Relaxed structures from a DFT study of Se on Si's site next to Sn on Si's site in Si (Fd-3m)

They can include metastable forms, forms that only their symmetry keeps from distorting, and reference structures, such as a clean host or a free molecule. Many lattices were held, and may come from another functional. Learned potentials proposed many of the starting structures, and made any amorphous part.

A supercell with the defect (1 Se, 214 Si and 1 Sn atoms, charge +2), relaxed in r2SCAN:
216
Lattice="16.3327 0 0 0 0 16.3327 0 -16.3327 0" pbc="T T T"
Si 11.566 -15.651 0.683
Si 0.683 -15.648 0.686
Si 6.126 -15.649 0.679
Si 3.407 -12.926 0.681
Si 8.846 -12.929 0.682
Si 14.289 -12.928 0.683
Si 0.681 -10.209 0.678
Si 6.126 -10.207 0.682
Si 11.567 -10.208 0.682
Si 3.405 -7.487 0.683
Si 8.845 -7.488 0.682
Si 14.286 -7.488 0.68
Si 0.68 -4.767 0.684
Si 6.126 -4.767 0.684
Si 11.563 -4.769 0.683
Si 3.406 -2.042 0.683
Si 8.847 -2.044 0.68
Si 14.286 -2.045 0.687
Si 4.769 -14.286 2.037
Si 10.207 -14.288 2.041
Si 15.652 -14.286 2.039
Si 2.046 -11.558 2.033
Si 7.487 -11.567 2.04
Si 12.928 -11.568 2.041
Si 15.651 -8.854 2.034
Si 4.767 -8.845 2.041
Si 10.207 -8.847 2.041
Si 2.044 -6.127 2.041
Si 7.485 -6.127 2.042
Si 12.926 -6.129 2.039
Si 4.766 -3.403 2.041
Si 10.198 -3.406 2.035
Si 15.651 -3.407 2.04
Si 2.046 -0.678 2.039
Si 7.493 -0.677 2.034
Si 12.925 -0.679 2.04
Si 3.408 -15.648 3.394
Si 8.849 -15.649 3.402
Si 14.288 -15.649 3.396
Si 0.68 -12.911 3.383
Si 6.127 -12.928 3.4
Si 11.566 -12.928 3.4
Si 3.406 -10.204 3.4
Si 8.846 -10.207 3.402
Si 14.287 -10.21 3.402
Si 0.682 -7.5 3.388
Si 6.124 -7.486 3.403
Si 11.566 -7.488 3.402
Si 3.404 -4.765 3.402
Si 8.844 -4.767 3.402
Si 14.287 -4.769 3.396
Si 0.683 -2.044 3.391
Si 6.139 -2.044 3.389
Si 11.551 -2.041 3.385
Si 2.053 -14.256 4.728
Si 15.646 -6.15 4.738
Si 12.897 -3.411 4.731
Si 4.79 -0.672 4.738
Si 15.654 -0.681 4.744
Si 7.49 -14.287 4.758
Si 12.93 -14.29 4.758
Si 4.77 -11.562 4.757
Si 10.208 -11.567 4.76
Si 15.657 -11.566 4.761
Si 2.044 -8.846 4.76
Si 7.486 -8.845 4.761
Si 12.927 -8.849 4.759
Si 4.764 -6.124 4.763
Si 10.203 -6.129 4.759
Si 2.039 -3.399 4.757
Si 7.486 -3.404 4.761
Si 10.206 -0.683 4.762
Si 0.681 -15.612 6.063
Si 6.133 -15.648 6.12
Si 11.564 -15.64 6.121
Si 3.409 -12.921 6.118
Si 8.846 -12.926 6.12
Si 14.278 -12.924 6.121
Si 0.681 -10.204 6.121
Si 6.127 -10.205 6.122
Si 11.564 -10.206 6.121
Si 3.404 -7.486 6.123
Si 8.844 -7.487 6.123
Si 14.287 -7.493 6.121
Si 0.684 -4.8 6.089
Si 6.125 -4.765 6.124
Si 11.561 -4.769 6.12
Si 3.439 -2.045 6.088
Si 8.844 -2.042 6.122
Si 14.253 -2.041 6.066
Si 15.502 -3.526 7.363
Si 2.169 -0.525 7.358
Si 4.799 -14.256 7.475
Si 10.201 -14.288 7.485
Si 15.686 -14.269 7.47
Si 2.052 -11.557 7.476
Si 7.494 -11.558 7.481
Si 12.928 -11.561 7.485
Si 10.199 -8.853 7.482
Si 4.767 -8.846 7.483
Si 15.651 -8.848 7.481
Si 12.897 -6.157 7.477
Si 2.039 -6.131 7.489
Si 7.486 -6.127 7.484
Si 4.771 -3.399 7.489
Si 10.198 -3.411 7.477
Si 7.488 -0.678 7.481
Si 12.911 -0.711 7.471
Sn 0.809 -2.163 8.719
Si 3.464 -15.612 8.846
Si 8.841 -15.648 8.845
Si 14.187 -15.544 8.767
Si 0.682 -12.901 8.845
Si 6.144 -12.911 8.847
Si 11.554 -12.915 8.835
Si 3.407 -10.204 8.847
Si 8.849 -10.21 8.846
Si 14.287 -10.202 8.845
Si 0.683 -7.497 8.845
Si 6.139 -7.5 8.845
Si 11.551 -7.504 8.848
Si 3.439 -4.8 8.844
Si 8.844 -4.767 8.847
Si 14.253 -4.822 8.85
Si 6.136 -2.044 8.845
Si 11.542 -2.042 8.848
Si 2.058 -14.269 10.174
Si 7.488 -14.286 10.208
Si 12.895 -14.256 10.237
Si 4.766 -11.567 10.203
Si 10.203 -11.564 10.213
Si 15.652 -11.552 10.208
Si 7.493 -8.854 10.209
Si 2.046 -8.848 10.209
Si 12.925 -8.849 10.209
Si 4.789 -6.15 10.214
Si 10.205 -6.127 10.205
Si 15.653 -6.145 10.207
Si 7.488 -3.407 10.21
Si 12.908 -3.419 10.178
Si 4.783 -0.681 10.206
Si 10.191 -0.679 10.209
Se 15.557 -0.594 10.303
Si 2.164 -3.526 10.358
Si 11.545 -15.652 11.571
Si 6.132 -15.649 11.572
Si 3.407 -12.924 11.582
Si 8.845 -12.928 11.571
Si 14.29 -12.906 11.57
Si 0.683 -10.202 11.573
Si 6.125 -10.21 11.574
Si 11.566 -10.207 11.571
Si 3.407 -7.493 11.573
Si 8.847 -7.488 11.574
Si 14.287 -7.494 11.573
Si 0.678 -4.822 11.607
Si 6.132 -4.769 11.573
Si 11.561 -4.77 11.584
Si 3.461 -2.041 11.607
Si 8.84 -2.045 11.574
Si 0.76 -15.545 11.672
Si 14.18 -2.124 11.679
Si 4.77 -14.291 12.93
Si 10.2 -14.283 12.938
Si 2.043 -11.561 12.932
Si 7.486 -11.568 12.932
Si 12.922 -11.561 12.938
Si 4.768 -8.849 12.933
Si 10.207 -8.848 12.932
Si 15.652 -8.849 12.935
Si 7.488 -6.129 12.934
Si 12.929 -6.132 12.931
Si 10.199 -3.404 12.934
Si 2.056 -0.711 12.949
Si 7.487 -0.679 12.935
Si 15.623 -14.256 12.965
Si 2.05 -6.157 12.963
Si 4.797 -3.411 12.963
Si 15.682 -3.419 12.952
Si 12.892 -0.652 12.968
Si 8.844 -15.651 14.294
Si 14.29 -15.652 14.315
Si 3.406 -15.64 14.296
Si 0.692 -12.915 14.306
Si 6.127 -12.928 14.294
Si 11.566 -12.927 14.295
Si 3.407 -10.206 14.296
Si 8.845 -10.208 14.294
Si 14.289 -10.207 14.294
Si 0.679 -7.504 14.309
Si 6.126 -7.488 14.294
Si 11.565 -7.49 14.295
Si 3.408 -4.769 14.299
Si 8.844 -4.769 14.297
Si 14.277 -4.77 14.299
Si 11.551 -2.055 14.309
Si 0.68 -2.042 14.318
Si 6.142 -2.041 14.309
Si 2.043 -14.288 15.659
Si 7.486 -14.288 15.653
Si 12.922 -14.283 15.66
Si 4.767 -11.567 15.652
Si 10.206 -11.566 15.654
Si 15.647 -11.564 15.657
Si 2.045 -8.853 15.661
Si 7.486 -8.847 15.653
Si 12.928 -8.848 15.653
Si 4.768 -6.129 15.657
Si 10.206 -6.128 15.654
Si 15.655 -6.127 15.655
Si 2.05 -3.411 15.662
Si 7.492 -3.406 15.662
Si 12.926 -3.404 15.661
Si 4.765 -0.683 15.654
Si 10.202 -0.675 15.658
Si 15.651 -0.68 15.669
